Relaxed structures: CdCl2 on Sb2Te3

In the stack, the two sheets are strained by up to about 3% to share a cell.

The stack (Cd4Cl8Sb6Te9), relaxed in r2SCAN+rVV10:
27
Lattice="7.5214 0 0 -3.7607 6.5137 0 0 0 27.8584" pbc="T T F"
Te 0 0 7.047
Te 3.761 2.171 7.046
Te 0 4.343 7.045
Sb 2.508 0.001 8.718
Sb 6.268 2.17 8.718
Sb 2.506 4.343 8.717
Te 5.017 0.005 10.689
Te 1.255 2.167 10.69
Te 5.01 4.342 10.692
Sb 3.759 2.173 12.662
Sb 0 4.343 12.668
Sb -3.76 6.512 12.661
Te -1.248 2.186 14.331
Te 2.497 4.341 14.343
Te -1.249 6.5 14.338
Cl 5.946 1.242 17.933
Cl 2.186 1.268 17.923
Cl 0.306 4.512 17.907
Cl 4.08 4.514 17.916
Cd 0.313 0.169 19.409
Cd 4.069 0.167 19.407
Cd -1.568 3.428 19.405
Cd 2.191 3.432 19.403
Cl 0.308 2.342 20.893
Cl 4.07 2.342 20.892
Cl -1.569 5.599 20.894
Cl 2.191 5.592 20.894
